Relaxed crystal structures

K2Ce2S5 (Cmce), relaxed in r2SCAN+rVV10:
{"group": "Cmce", "cell": {"a": 15.217, "b": 7.684, "c": 7.688}, "sites": [["K", "8d", 0.2058, 0, 0], ["Ce", "8f", 0, 0.1651, 0.3351], ["S", "4a", 0, 0, 0], ["S", "16g", 0.1139, 0.1453, 0.6449]]}

Rb2Ce2S5 (Cmce), relaxed in r2SCAN+rVV10:
{"group": "Cmce", "cell": {"a": 15.874, "b": 7.718, "c": 7.724}, "sites": [["Rb", "8d", 0.2073, 0, 0], ["Ce", "8f", 0, 0.1657, 0.3347], ["S", "4a", 0, 0, 0], ["S", "16g", 0.1086, 0.1444, 0.6442]]}

K2Ce2Se5 (Cmce), relaxed in r2SCAN+rVV10:
{"group": "Cmce", "cell": {"a": 15.843, "b": 7.99, "c": 7.999}, "sites": [["K", "8d", 0.2047, 0, 0], ["Ce", "8f", 0, 0.1633, 0.3369], ["Se", "4a", 0, 0, 0], ["Se", "16g", 0.1159, 0.1454, 0.6451]]}

Cs2Ce2Te5 (Cmce), relaxed in r2SCAN+rVV10:
{"group": "Cmce", "cell": {"a": 18.42, "b": 8.615, "c": 8.621}, "sites": [["Cs", "8d", 0.2073, 0, 0], ["Ce", "8f", 0, 0.1597, 0.3401], ["Te", "4a", 0, 0, 0], ["Te", "16g", 0.1077, 0.1446, 0.6445]]}

Cs2Ce2Se5 (Cmce), relaxed in r2SCAN+rVV10:
{"group": "Cmce", "cell": {"a": 17.306, "b": 8.057, "c": 8.064}, "sites": [["Cs", "8d", 0.208, 0, 0], ["Ce", "8f", 0, 0.1643, 0.3361], ["Se", "4a", 0, 0, 0], ["Se", "16g", 0.1049, 0.1437, 0.6436]]}

Li2S (Fm-3m), relaxed in r2SCAN+rVV10:
{"group": "Fm-3m", "cell": {"a": 5.673}, "sites": [["S", "4a", 0, 0, 0], ["Li", "8c", 0.25, 0.25, 0.25]]}
